Relaxed structures from a DFT study of La on Hf's site next to interstitial H in HfO2 (P21/c)

They can include metastable forms and reference structures, such as a clean host or a free molecule. Learned potentials proposed many of the starting structures, and made any amorphous part.

A periodic cell (HHf47LaO96, charge -2), relaxed in HSE06:
145
Lattice="-4.2489 10.3633 -5.2169 4.2489 10.3633 5.2169 11.0918 -5.1816 -5.2374" pbc="T T T"
Hf 7.746 5.396 -8.943
O 6.16 6.487 -7.953
O 6.629 3.84 -7.777
O 6.687 8.969 -7.716
O 8.578 0.97 -7.291
O 8.489 6.067 -7.058
O 3.363 6.028 -7.029
O 8.577 11.273 -7.05
Hf 5.097 4.953 -6.754
Hf 5.108 10.087 -6.702
Hf 7.295 2.3 -6.411
Hf 2.193 7.546 -6.321
Hf 7.318 7.538 -6.312
O 8.925 3.498 -6.184
O -1.192 8.618 -6.065
O 9.011 -1.682 -6.014
O 3.907 3.474 -6.015
O 3.947 8.535 -6.023
O 9.021 8.658 -6.038
O 5.672 1.307 -5.351
O 0.629 6.425 -5.359
O 10.863 11.617 -5.368
O 10.851 -3.943 -5.346
O 5.735 6.425 -5.336
O 10.812 6.45 -5.349
O 0.631 11.62 -5.346
O 5.739 11.616 -5.293
O 6.257 3.918 -5.119
O 1.114 9.102 -5.127
O 6.218 9.107 -5.097
O 8.156 1.15 -4.913
O 2.912 6.906 -4.406
O 8 6.988 -4.392
O -2.168 12.084 -4.419
O 2.925 12.121 -4.441
O 8.063 12.076 -4.426
Hf -0.456 7.984 -4.162
Hf -0.422 13.15 -4.167
Hf 9.775 13.182 -4.165
Hf 9.764 -2.376 -4.121
La 9.589 2.698 -4.065
Hf 4.682 2.807 -4.133
Hf 4.638 7.977 -4.132
Hf 9.758 7.999 -4.147
Hf 4.651 13.156 -4.15
Hf 12 10.58 -3.78
Hf 12.031 0.184 -3.709
Hf 6.895 0.28 -3.66
Hf 1.751 5.392 -3.696
Hf 6.844 5.428 -3.681
Hf 11.953 5.377 -3.717
Hf 1.768 10.594 -3.737
Hf 6.869 10.584 -3.687
Hf 6.871 15.757 -3.701
O -1.619 9.506 -3.469
O 3.504 14.701 -3.469
O 3.456 4.309 -3.422
O 8.614 4.607 -3.407
O 3.492 9.514 -3.446
O 8.596 9.514 -3.414
O 8.574 14.654 -3.419
O 8.588 -0.931 -3.342
H 7.208 2.294 -3.152
O 0.195 6.523 -2.758
O 10.419 11.68 -2.763
O 5.185 1.293 -2.709
O 5.278 6.552 -2.709
O 10.431 6.564 -2.719
O 0.198 11.69 -2.734
O 5.301 11.709 -2.716
O 5.305 16.868 -2.738
O 10.523 1.17 -2.58
O 5.762 -1.364 -2.506
O 0.647 3.859 -2.482
O 5.723 3.913 -2.508
O 0.679 9.022 -2.541
O 5.788 9.051 -2.496
O 10.911 9.06 -2.513
O 0.701 14.196 -2.525
O 5.781 14.206 -2.487
O 10.969 3.919 -2.392
O 2.467 0.847 -1.787
O 2.499 6.059 -1.819
O 12.756 6.103 -1.841
O 2.503 11.227 -1.837
O 7.61 11.245 -1.807
O 2.497 16.386 -1.831
O 7.559 0.655 -1.656
O 7.554 6.058 -1.726
Hf 4.221 -0.208 -1.53
Hf -0.918 4.98 -1.536
Hf 4.201 4.973 -1.523
Hf 9.333 5.024 -1.517
Hf -0.893 10.116 -1.534
Hf 4.217 10.156 -1.533
Hf 9.331 10.152 -1.518
Hf -0.869 15.319 -1.54
Hf 4.215 15.322 -1.542
Hf 6.504 2.362 -1.226
Hf 1.312 2.381 -1.075
Hf 11.568 2.364 -1.08
Hf 1.324 7.567 -1.094
Hf 6.42 7.583 -1.071
Hf 11.562 7.584 -1.097
Hf 1.314 12.714 -1.1
Hf 6.442 12.75 -1.077
Hf 1.338 17.918 -1.123
O 8.231 3.407 -0.902
O 3.033 3.461 -0.81
O 13.28 3.479 -0.807
O 3.072 8.631 -0.824
O 8.152 8.655 -0.811
O 3.042 13.803 -0.837
O -0.094 6.322 -0.168
O 4.865 6.445 -0.11
O 9.989 6.472 -0.116
O 4.869 11.618 -0.122
O 0.306 9.156 0.033
O 0.245 3.865 0.15
O 5.367 3.927 0.075
O 10.46 3.932 0.142
O 5.351 9.125 0.114
O 10.451 9.14 0.11
O 0.246 14.268 0.083
O 5.333 14.282 0.114
O 0.26 19.462 0.095
O 2.1 17.242 0.708
O 2.086 6.913 0.815
O 7.164 6.943 0.827
O 12.302 6.885 0.778
O 2.065 12.05 0.769
O 7.167 12.108 0.811
Hf 3.783 7.994 1.084
Hf 8.907 8.009 1.086
Hf 3.771 13.154 1.07
Hf 6.015 5.393 1.489
Hf 6.011 10.592 1.524
O 2.648 4.296 1.795
O 2.602 9.499 1.803
O 7.714 9.507 1.788
O 2.594 14.628 1.775
O 4.461 6.515 2.478
O 4.433 11.709 2.49
O 4.909 9.037 2.706
Hf 3.348 10.159 3.683

A periodic cell (HHf47LaO96, charge -1, net moment 1 μB), relaxed in HSE06:
145
Lattice="-4.2489 10.3633 -5.2169 4.2489 10.3633 5.2169 11.0918 -5.1816 -5.2374" pbc="T T T"
Hf 7.66 5.339 -8.876
O 6.141 6.526 -7.903
O 6.648 3.856 -7.737
O 6.647 9.012 -7.706
O 8.428 0.864 -7.031
O 3.353 6.035 -7.015
O 8.41 5.983 -6.955
O 8.462 11.237 -7.009
Hf 5.084 10.143 -6.755
Hf 5.065 4.972 -6.737
Hf 7.288 2.386 -6.305
Hf 2.192 7.555 -6.304
Hf 7.278 7.551 -6.277
O 9.031 -1.752 -6.062
O 9.032 3.442 -6.078
O -1.157 8.569 -6.055
O 3.912 3.45 -6.021
O 3.922 8.627 -6.036
O 9.009 8.62 -6.038
O 10.833 1.315 -5.371
O 5.728 1.257 -5.332
O 0.625 6.436 -5.33
O 5.718 6.425 -5.315
O 10.819 6.442 -5.341
O 0.647 11.599 -5.323
O 5.753 11.601 -5.345
O 10.832 11.612 -5.343
O 10.797 -4.01 -5.233
O 11.212 -1.135 -5.064
O 6.218 3.925 -5.132
O 1.123 9.093 -5.106
O 6.215 9.102 -5.102
O 8.039 1.736 -4.428
O 2.94 6.915 -4.413
O 8.017 6.94 -4.381
O 2.954 12.07 -4.426
O 8.031 12.105 -4.412
Hf 9.768 2.812 -4.17
Hf 4.654 13.169 -4.152
Hf 9.75 13.164 -4.161
Hf 9.745 -2.381 -4.141
Hf 4.64 2.81 -4.13
Hf -0.474 8.003 -4.143
Hf 4.652 7.997 -4.133
Hf 9.757 7.99 -4.141
O -2.189 12.257 -4.068
Hf -0.21 13.318 -4.126
Hf 6.871 0.211 -3.707
Hf 11.97 0.253 -3.694
Hf 1.741 5.412 -3.713
Hf 6.876 5.389 -3.708
Hf 11.983 5.389 -3.707
Hf 1.762 10.581 -3.695
Hf 6.869 10.581 -3.701
Hf 11.947 10.58 -3.722
Hf 6.87 15.752 -3.706
H -2.503 13.052 -3.597
O 8.611 4.341 -3.466
O -1.628 9.575 -3.47
O 8.589 -0.864 -3.435
O 3.445 4.298 -3.393
O 3.482 9.494 -3.419
O 8.602 9.527 -3.44
O 3.51 14.674 -3.419
O 8.603 14.689 -3.422
O 5.305 1.332 -2.73
O 10.407 1.344 -2.74
O 0.534 3.996 -2.652
O 5.328 6.539 -2.733
O 10.421 6.518 -2.734
O 0.178 6.566 -2.726
O 0.235 11.72 -2.692
O 5.311 11.702 -2.742
O 10.391 11.719 -2.725
O 5.31 16.871 -2.728
O 5.798 3.852 -2.551
O 5.821 -1.357 -2.518
O 10.901 3.843 -2.524
O 5.795 9.038 -2.502
O 10.882 9.03 -2.512
O 0.661 9.052 -2.506
O 5.812 14.204 -2.516
O 0.739 14.239 -2.434
O 2.511 0.644 -1.807
O 7.622 0.841 -1.827
O 2.486 6.031 -1.797
O 7.606 6.012 -1.803
O 12.724 6.038 -1.812
O 2.524 11.237 -1.808
O 7.602 11.22 -1.792
O 2.503 16.406 -1.794
Hf 4.256 -0.248 -1.542
Hf -0.953 5.006 -1.535
Hf 4.284 5.025 -1.527
Hf 9.335 4.956 -1.544
Hf -0.902 10.177 -1.529
Hf 4.226 10.151 -1.528
Hf 9.331 10.154 -1.532
Hf -0.913 15.325 -1.52
Hf 4.22 15.326 -1.547
La 1.395 2.481 -1.17
Hf 6.452 2.371 -1.106
Hf 11.541 2.387 -1.096
Hf 1.32 7.569 -1.101
Hf 6.461 7.559 -1.093
Hf 11.55 7.555 -1.108
Hf 1.319 12.722 -1.078
Hf 6.428 12.743 -1.094
Hf 1.332 17.907 -1.09
O 8.244 3.386 -0.872
O 8.19 8.612 -0.852
O 13.271 3.461 -0.82
O 3.041 8.649 -0.808
O 3.044 13.818 -0.815
O 3.344 3.485 -0.739
O 4.881 11.624 -0.152
O 9.986 6.421 -0.133
O 4.875 6.488 -0.126
O 5.682 3.938 0.051
O 10.49 3.928 0.098
O 0.236 9.129 0.099
O 5.357 9.104 0.101
O 10.48 9.108 0.088
O 0.209 14.288 0.114
O 5.364 14.29 0.068
O 0.256 19.436 0.115
O 2.059 6.905 0.798
O 7.182 6.923 0.792
O 12.262 6.923 0.804
O 2.045 12.077 0.798
O 7.153 12.108 0.842
O 2.046 17.286 0.83
Hf 3.782 7.981 1.086
Hf 8.916 7.964 1.06
Hf 3.759 13.179 1.05
Hf 5.988 5.394 1.515
Hf 6.022 10.536 1.508
O 7.786 9.49 1.732
O 2.554 4.284 1.843
O 2.587 9.466 1.814
O 2.512 14.655 1.793
O 4.37 11.624 2.379
O 4.409 6.513 2.512
O 4.917 9.001 2.709
Hf 3.366 10.151 3.693

A periodic cell (HHf47LaO96, charge +2, net moment 2 μB), relaxed in HSE06:
145
Lattice="-4.2489 10.3633 -5.2169 4.2489 10.3633 5.2169 11.0918 -5.1816 -5.2374" pbc="T T T"
Hf 7.733 5.413 -8.933
O 6.2 6.591 -7.91
O 6.698 3.909 -7.682
O 6.689 9.085 -7.726
O 8.494 0.859 -7.039
O 8.478 6.052 -7.039
O 8.501 11.245 -7.015
O 3.438 6.057 -6.899
Hf 5.071 10.14 -6.739
Hf 5.124 5.024 -6.59
Hf 7.329 2.335 -6.289
Hf 2.179 7.531 -6.281
Hf 7.328 7.576 -6.298
O 9.046 8.638 -6.056
O 9.094 -1.709 -6.039
O 3.914 3.456 -6.047
O 9.008 3.473 -6.039
O -1.187 8.598 -6.039
O 3.895 8.667 -6.007
O 10.865 6.443 -5.36
O 10.864 11.599 -5.375
O 10.834 -3.904 -5.321
O 5.74 1.26 -5.333
O 10.86 1.274 -5.339
O 0.616 6.415 -5.304
O 5.776 6.467 -5.272
O 0.571 11.578 -5.336
O 5.713 11.574 -5.326
O 6.228 3.929 -5.08
O 1.098 9.087 -5.113
O 6.231 9.093 -5.117
O 2.89 12.048 -4.462
O 8.069 1.709 -4.444
O 2.918 6.926 -4.373
O 8.079 6.893 -4.414
O -2.205 12.113 -4.403
O 7.975 12.184 -4.381
Hf 9.818 13.022 -4.251
Hf 9.789 2.816 -4.164
Hf 9.781 7.999 -4.178
Hf 9.956 -2.291 -4.133
Hf 4.634 2.808 -4.14
Hf -0.467 7.976 -4.126
Hf 4.642 7.995 -4.119
Hf 4.58 13.067 -4.08
Hf -0.467 13.16 -4.129
H 7.645 -2.411 -3.805
La 6.969 15.547 -3.765
Hf 6.872 0.238 -3.706
Hf 12.024 0.264 -3.7
Hf 1.756 5.392 -3.694
Hf 6.88 5.398 -3.673
Hf 12.01 5.389 -3.727
Hf 1.738 10.542 -3.685
Hf 6.863 10.555 -3.701
Hf 12.029 10.562 -3.716
O 8.619 9.532 -3.454
O 3.472 14.653 -3.452
O 8.603 -0.865 -3.414
O 3.492 4.337 -3.438
O 8.591 4.291 -3.399
O -1.649 9.499 -3.428
O 3.468 9.489 -3.399
O 9.106 14.715 -3.348
O 10.448 6.53 -2.777
O 5.278 1.306 -2.733
O 10.421 1.358 -2.73
O 0.192 6.521 -2.714
O 5.313 6.511 -2.703
O 5.287 11.629 -2.721
O 0.188 11.69 -2.729
O 10.444 11.707 -2.737
O 5.269 16.897 -2.674
O 10.936 3.868 -2.555
O 5.839 -1.341 -2.52
O 0.69 3.838 -2.498
O 5.764 3.82 -2.507
O 0.663 9.025 -2.503
O 5.795 9.019 -2.507
O 10.909 9.044 -2.533
O 5.681 14.067 -2.465
O 0.681 14.194 -2.514
O 2.496 0.825 -1.792
O 7.64 0.96 -1.832
O 2.485 6.028 -1.779
O 7.617 6.03 -1.792
O 2.503 11.231 -1.811
O 7.606 11.214 -1.805
O 2.488 16.375 -1.809
O 12.706 6.05 -1.735
Hf 9.393 5.061 -1.608
Hf -0.869 15.315 -1.55
Hf 4.212 -0.27 -1.541
Hf -0.855 4.985 -1.529
Hf 4.214 4.976 -1.53
Hf 4.215 10.136 -1.52
Hf -0.898 10.162 -1.531
Hf 9.319 10.152 -1.536
Hf 4.218 15.324 -1.522
Hf 11.583 7.647 -1.17
Hf 6.29 2.308 -1.119
Hf 1.358 2.365 -1.107
Hf 11.508 2.365 -1.131
Hf 1.334 7.565 -1.089
Hf 6.438 7.563 -1.077
Hf 1.339 12.737 -1.087
Hf 6.432 12.702 -1.055
Hf 1.352 17.913 -1.113
O 3.083 3.418 -0.835
O 13.188 3.516 -0.767
O 7.978 3.574 -0.813
O 3.049 8.637 -0.797
O 8.174 8.632 -0.827
O 3.052 13.811 -0.799
O 10.026 6.507 -0.222
O 10.21 3.757 -0.097
O 4.876 6.428 -0.105
O 4.871 11.599 -0.095
O 5.367 3.903 0.096
O 0.322 3.97 0.107
O 0.245 9.122 0.096
O 5.369 9.092 0.107
O 10.5 9.124 0.091
O 0.26 14.295 0.1
O 5.366 14.279 0.118
O 0.243 19.453 0.089
O 2.069 6.944 0.82
O 7.197 6.89 0.796
O 2.073 12.093 0.827
O 7.179 12.078 0.827
O 2.055 17.273 0.801
O 12.275 7.214 0.907
Hf 3.802 7.988 1.089
Hf 8.917 7.956 1.074
Hf 3.803 13.162 1.088
Hf 6.009 5.386 1.51
Hf 6.009 10.553 1.532
O 2.634 4.334 1.785
O 2.629 9.506 1.832
O 7.739 9.467 1.791
O 2.637 14.681 1.804
O 4.447 6.513 2.49
O 4.444 11.686 2.516
O 4.927 9.02 2.716
Hf 3.359 10.152 3.709

A periodic cell (HHf47LaO96, charge +1, net moment 1 μB), relaxed in HSE06:
145
Lattice="-4.2489 10.3633 -5.2169 4.2489 10.3633 5.2169 11.0918 -5.1816 -5.2374" pbc="T T T"
Hf 7.729 5.417 -8.939
O 6.192 6.59 -7.92
O 6.695 3.91 -7.687
O 6.687 9.082 -7.739
O 8.484 0.859 -7.039
O 8.471 6.052 -7.044
O 8.502 11.24 -7.029
O 3.436 6.064 -6.875
Hf 5.062 10.139 -6.75
Hf 5.121 5.022 -6.591
Hf 7.32 2.336 -6.291
Hf 2.169 7.539 -6.278
Hf 7.324 7.583 -6.305
O 9.082 -1.72 -6.06
O 3.909 3.459 -6.052
O 9.043 8.641 -6.063
O 9.004 3.467 -6.049
O -1.183 8.619 -6.043
O 3.898 8.652 -6.016
O 10.854 6.441 -5.361
O 10.871 11.599 -5.382
O 10.828 -3.905 -5.329
O 5.732 1.259 -5.342
O 10.853 1.274 -5.344
O 0.607 6.421 -5.301
O 5.771 6.468 -5.277
O 0.592 11.605 -5.339
O 5.726 11.568 -5.345
O 6.222 3.929 -5.085
O 1.098 9.099 -5.116
O 6.225 9.092 -5.123
O 8.056 1.717 -4.44
O 2.902 6.938 -4.363
O 8.071 6.904 -4.432
O -2.209 12.112 -4.414
O 2.887 12.06 -4.436
O 8.001 12.155 -4.399
Hf 9.82 13.022 -4.262
Hf 9.777 2.818 -4.162
Hf 9.773 7.994 -4.169
Hf 4.576 13.117 -4.156
Hf 9.948 -2.292 -4.148
Hf 4.633 2.812 -4.135
Hf -0.47 7.984 -4.132
Hf 4.634 8 -4.123
Hf -0.46 13.16 -4.146
H 7.643 -2.383 -3.831
Hf 6.861 0.238 -3.703
Hf 12.021 0.263 -3.706
Hf 1.747 5.396 -3.693
Hf 6.878 5.414 -3.676
Hf 11.98 5.393 -3.713
Hf 1.731 10.561 -3.695
Hf 6.85 10.565 -3.71
Hf 12.021 10.564 -3.721
La 6.963 15.575 -3.746
O 8.605 -0.865 -3.436
O 3.481 4.338 -3.44
O 8.585 4.309 -3.429
O -1.654 9.505 -3.431
O 3.463 9.5 -3.411
O 8.605 9.523 -3.449
O 3.469 14.674 -3.43
O 9.098 14.71 -3.353
O 10.44 6.535 -2.774
O 5.292 1.333 -2.739
O 10.418 1.352 -2.74
O 0.183 6.525 -2.715
O 5.292 6.522 -2.711
O 5.283 11.64 -2.742
O 0.177 11.692 -2.73
O 10.442 11.71 -2.744
O 5.258 16.911 -2.661
O 5.831 -1.337 -2.523
O 0.678 3.839 -2.503
O 5.765 3.85 -2.511
O 10.907 3.858 -2.55
O 0.655 9.028 -2.506
O 5.787 9.024 -2.514
O 10.902 9.051 -2.532
O 5.674 14.08 -2.465
O 0.679 14.193 -2.513
O 2.498 0.836 -1.799
O 7.611 0.885 -1.83
O 2.474 6.029 -1.779
O 7.611 6.068 -1.822
O 2.488 11.228 -1.805
O 7.603 11.226 -1.816
O 2.48 16.384 -1.805
O 12.699 6.04 -1.728
Hf 9.308 4.956 -1.555
Hf -0.872 15.315 -1.558
Hf 4.232 -0.232 -1.541
Hf -0.87 4.981 -1.53
Hf 4.211 4.978 -1.53
Hf -0.904 10.161 -1.532
Hf 4.212 10.152 -1.535
Hf 9.308 10.154 -1.539
Hf 4.208 15.32 -1.524
Hf 11.544 7.623 -1.179
Hf 1.352 2.367 -1.114
Hf 6.4 2.379 -1.107
Hf 11.507 2.365 -1.134
Hf 1.327 7.569 -1.093
Hf 6.432 7.566 -1.09
Hf 1.328 12.735 -1.084
Hf 6.421 12.711 -1.073
Hf 1.358 17.924 -1.118
O 3.063 3.427 -0.843
O 8.053 3.494 -0.818
O 13.214 3.491 -0.791
O 3.046 8.642 -0.808
O 8.157 8.652 -0.819
O 3.037 13.812 -0.792
O 9.991 6.491 -0.22
O 4.87 6.443 -0.115
O 4.864 11.611 -0.106
O 10.325 3.769 -0.05
O 5.332 3.926 0.102
O 0.313 3.97 0.098
O 0.235 9.123 0.099
O 5.36 9.108 0.1
O 10.488 9.117 0.088
O 0.252 14.294 0.103
O 5.356 14.283 0.118
O 0.248 19.46 0.085
O 2.065 6.948 0.813
O 7.185 6.899 0.793
O 2.058 12.094 0.835
O 7.174 12.085 0.818
O 2.05 17.284 0.802
O 12.263 7.226 0.896
Hf 3.797 7.997 1.08
Hf 8.908 7.959 1.071
Hf 3.793 13.162 1.085
Hf 6.007 5.388 1.505
Hf 6.014 10.56 1.523
O 2.632 4.333 1.776
O 2.615 9.508 1.827
O 7.742 9.482 1.79
O 2.633 14.691 1.795
O 4.444 6.519 2.481
O 4.441 11.686 2.507
O 4.926 9.026 2.707
Hf 3.353 10.15 3.699

A periodic cell (HHf47LaO96), relaxed in HSE06:
145
Lattice="-4.2489 10.3633 -5.2169 4.2489 10.3633 5.2169 11.0918 -5.1816 -5.2374" pbc="T T T"
Hf 7.744 5.372 -8.907
O 6.209 6.559 -7.933
O 6.805 3.83 -7.689
O 6.687 9.058 -7.74
O 8.488 0.857 -7.041
O 8.498 6.045 -7.027
O 8.5 11.22 -7.024
O 3.437 6.071 -6.865
Hf 5.073 10.138 -6.751
Hf 5.134 4.966 -6.707
Hf 7.336 2.371 -6.314
Hf 2.179 7.531 -6.278
Hf 7.325 7.561 -6.306
O 9.086 -1.73 -6.064
O 3.91 3.441 -6.06
O 9.046 8.637 -6.056
O 9.067 3.443 -6.04
O -1.183 8.613 -6.039
O 3.903 8.655 -6.017
O 10.863 6.436 -5.358
O 10.872 11.61 -5.359
O 10.834 -3.912 -5.327
O 5.743 1.265 -5.341
O 10.865 1.263 -5.336
O 0.612 6.413 -5.288
O 5.773 6.444 -5.312
O 0.597 11.599 -5.339
O 5.728 11.563 -5.34
O 6.224 3.922 -5.109
O 1.104 9.097 -5.115
O 6.236 9.086 -5.126
O 8.067 1.731 -4.419
O 2.9 6.943 -4.353
O 8.069 6.9 -4.429
O -2.204 12.101 -4.403
O 2.889 12.059 -4.435
O 8.02 12.137 -4.396
Hf 9.95 -2.312 -4.152
Hf 4.642 2.81 -4.152
Hf 9.791 2.809 -4.153
Hf 9.772 7.991 -4.167
Hf 4.578 13.112 -4.157
Hf 9.817 13.135 -4.153
Hf -0.456 7.979 -4.131
Hf 4.646 7.986 -4.137
Hf -0.464 13.154 -4.138
H 7.645 -2.366 -3.84
Hf 6.874 0.25 -3.708
Hf 12.027 0.252 -3.7
Hf 1.753 5.391 -3.688
Hf 6.867 5.404 -3.703
Hf 11.988 5.388 -3.709
Hf 1.741 10.554 -3.694
Hf 6.868 10.57 -3.716
Hf 12.005 10.58 -3.722
La 6.886 15.604 -3.74
O 8.616 -0.863 -3.441
O 3.481 4.326 -3.436
O 8.592 4.313 -3.44
O -1.6 9.519 -3.433
O 3.475 9.496 -3.416
O 8.606 9.506 -3.438
O 3.469 14.681 -3.434
O 8.901 14.728 -3.404
O 10.444 6.53 -2.778
O 5.295 1.332 -2.74
O 10.434 1.343 -2.729
O 0.191 6.521 -2.706
O 5.291 6.509 -2.725
O 5.29 11.632 -2.745
O 0.195 11.692 -2.726
O 10.429 11.688 -2.735
O 5.205 16.943 -2.632
O 5.839 -1.331 -2.525
O 0.679 3.836 -2.495
O 5.77 3.844 -2.52
O 10.916 3.855 -2.546
O 0.684 9.02 -2.499
O 5.79 9.01 -2.516
O 10.906 9.045 -2.532
O 0.681 14.194 -2.504
O 5.64 14.069 -2.447
O 2.503 0.835 -1.796
O 7.616 0.881 -1.824
O 2.482 6.02 -1.773
O 7.605 6.062 -1.833
O 2.498 11.224 -1.802
O 7.602 11.219 -1.812
O 2.461 16.374 -1.792
O 12.698 6.034 -1.724
Hf 9.304 4.951 -1.566
Hf 4.236 -0.24 -1.537
Hf -0.875 4.979 -1.531
Hf 4.217 4.968 -1.531
Hf 4.222 10.143 -1.538
Hf -0.881 10.151 -1.524
Hf 9.32 10.162 -1.537
Hf -0.867 15.325 -1.533
Hf 4.195 15.323 -1.51
Hf 11.541 7.618 -1.179
Hf 1.353 2.357 -1.101
Hf 6.4 2.373 -1.11
Hf 11.54 2.363 -1.11
Hf 1.335 7.561 -1.085
Hf 6.439 7.559 -1.095
Hf 1.331 12.732 -1.082
Hf 6.421 12.707 -1.075
Hf 1.34 17.919 -1.098
O 3.064 3.424 -0.835
O 8.047 3.494 -0.82
O 13.256 3.462 -0.807
O 3.057 8.631 -0.809
O 8.149 8.66 -0.814
O 3.035 13.808 -0.788
O 9.962 6.513 -0.244
O 10.318 3.759 -0.061
O 4.873 6.438 -0.119
O 4.864 11.607 -0.105
O 5.333 3.921 0.103
O 0.313 3.96 0.104
O 0.269 9.119 0.108
O 5.364 9.107 0.104
O 10.489 9.124 0.086
O 0.254 14.29 0.109
O 5.355 14.279 0.128
O 0.259 19.47 0.096
O 2.073 6.941 0.822
O 7.18 6.901 0.796
O 2.061 12.093 0.84
O 7.176 12.081 0.818
O 2.062 17.287 0.813
O 12.254 7.234 0.894
Hf 3.802 7.997 1.085
Hf 8.9 7.973 1.072
Hf 3.792 13.164 1.094
Hf 6.004 5.387 1.508
Hf 6.011 10.563 1.527
O 2.64 4.329 1.785
O 2.628 9.514 1.823
O 7.739 9.486 1.795
O 2.632 14.695 1.792
O 4.439 6.519 2.485
O 4.446 11.687 2.51
O 4.929 9.023 2.716
Hf 3.353 10.143 3.711

A periodic cell (HHf47LaO96), relaxed in HSE06:
145
Lattice="-4.2489 10.3633 -5.2169 4.2489 10.3633 5.2169 11.0918 -5.1816 -5.2374" pbc="T T T"
Hf 7.649 5.321 -8.875
O 6.143 6.525 -7.904
O 6.645 3.852 -7.731
O 6.67 9.012 -7.718
O 8.431 0.866 -7.036
O 3.356 6.034 -7.019
O 8.413 5.983 -6.962
O 8.48 11.236 -7.034
Hf 5.092 10.143 -6.76
Hf 5.064 4.971 -6.733
Hf 7.286 2.381 -6.303
Hf 7.282 7.549 -6.282
Hf 2.202 7.558 -6.309
O 9.038 -1.751 -6.064
O 9.029 3.441 -6.073
O -1.156 8.571 -6.059
O 9.02 8.619 -6.055
O 3.915 3.449 -6.018
O 3.928 8.632 -6.042
O 10.842 1.312 -5.371
O 10.831 6.44 -5.353
O 5.747 11.613 -5.354
O 10.837 11.61 -5.354
O 5.728 1.256 -5.33
O 0.633 6.44 -5.333
O 5.722 6.427 -5.315
O 0.625 11.627 -5.314
O 10.8 -4.014 -5.235
O 11.221 -1.141 -5.067
O 6.217 3.924 -5.117
O 1.125 9.106 -5.116
O 6.219 9.107 -5.113
O 8.043 1.733 -4.427
O 2.945 6.918 -4.418
O 8.025 6.936 -4.387
O 2.94 12.089 -4.419
O 8.033 12.098 -4.427
Hf 9.77 2.811 -4.169
Hf 9.763 7.989 -4.152
Hf 4.666 13.164 -4.152
Hf 9.748 13.159 -4.163
Hf 9.746 -2.382 -4.144
Hf 4.642 2.805 -4.128
Hf -0.473 8.006 -4.147
Hf 4.658 7.995 -4.141
O -2.189 12.233 -4.08
Hf -0.239 13.243 -4.097
Hf 6.877 0.215 -3.708
Hf 11.975 0.254 -3.711
Hf 1.74 5.417 -3.719
Hf 6.881 5.393 -3.706
Hf 11.987 5.387 -3.714
Hf 1.773 10.569 -3.694
Hf 6.874 10.579 -3.708
Hf 11.953 10.58 -3.727
Hf 6.878 15.751 -3.713
H -2.541 13.02 -3.632
O 8.607 4.334 -3.456
O 8.605 9.523 -3.45
O -1.629 9.571 -3.469
O 8.595 -0.859 -3.429
O 3.445 4.293 -3.39
O 3.489 9.5 -3.426
O 3.533 14.698 -3.429
O 8.605 14.685 -3.424
O 5.314 1.336 -2.719
O 10.419 1.338 -2.747
O 0.536 4 -2.66
O 5.327 6.54 -2.732
O 10.423 6.515 -2.744
O 0.18 6.57 -2.73
O 0.226 11.718 -2.701
O 5.311 11.698 -2.748
O 10.394 11.715 -2.73
O 5.319 16.874 -2.732
O 5.83 -1.352 -2.525
O 10.9 3.842 -2.527
O 5.794 3.856 -2.516
O 5.799 9.038 -2.508
O 10.888 9.028 -2.525
O 0.665 9.057 -2.51
O 0.715 14.238 -2.494
O 5.816 14.199 -2.521
O 2.514 0.647 -1.814
O 7.619 0.858 -1.813
O 2.487 6.037 -1.81
O 7.605 6.021 -1.8
O 12.729 6.039 -1.824
O 2.514 11.229 -1.808
O 7.608 11.22 -1.804
O 2.52 16.403 -1.793
Hf 4.253 -0.25 -1.553
Hf -0.951 5.007 -1.541
Hf 4.266 5.026 -1.544
Hf 9.341 4.965 -1.548
Hf -0.909 10.165 -1.525
Hf 4.23 10.151 -1.531
Hf 9.337 10.154 -1.543
Hf -0.903 15.327 -1.526
Hf 4.25 15.327 -1.537
La 1.39 2.48 -1.187
Hf 6.462 2.38 -1.101
Hf 11.551 2.385 -1.106
Hf 1.321 7.573 -1.105
Hf 6.465 7.571 -1.102
Hf 11.559 7.556 -1.119
Hf 1.33 12.728 -1.078
Hf 6.437 12.737 -1.097
Hf 1.333 17.913 -1.087
O 8.196 8.616 -0.855
O 8.202 3.425 -0.849
O 13.273 3.461 -0.824
O 3.052 8.642 -0.814
O 3.048 13.821 -0.83
O 3.319 3.511 -0.702
O 4.887 11.619 -0.158
O 9.994 6.426 -0.14
O 4.894 6.451 -0.113
O 10.483 3.925 0.089
O 5.551 3.955 0.149
O 0.238 9.123 0.097
O 5.363 9.093 0.097
O 10.493 9.115 0.08
O 0.225 14.287 0.092
O 5.368 14.29 0.063
O 0.256 19.427 0.114
O 2.072 6.897 0.787
O 7.21 6.932 0.79
O 12.266 6.924 0.799
O 2.049 12.078 0.786
O 7.158 12.103 0.837
O 2.051 17.286 0.824
Hf 3.763 13.178 1.045
Hf 3.787 7.981 1.081
Hf 8.95 7.979 1.055
Hf 6.073 5.442 1.527
Hf 6.025 10.533 1.503
O 7.793 9.486 1.731
O 2.61 4.283 1.807
O 2.589 9.46 1.807
O 2.515 14.653 1.787
O 4.371 11.621 2.369
O 4.448 6.503 2.493
O 4.918 8.999 2.708
Hf 3.367 10.151 3.688
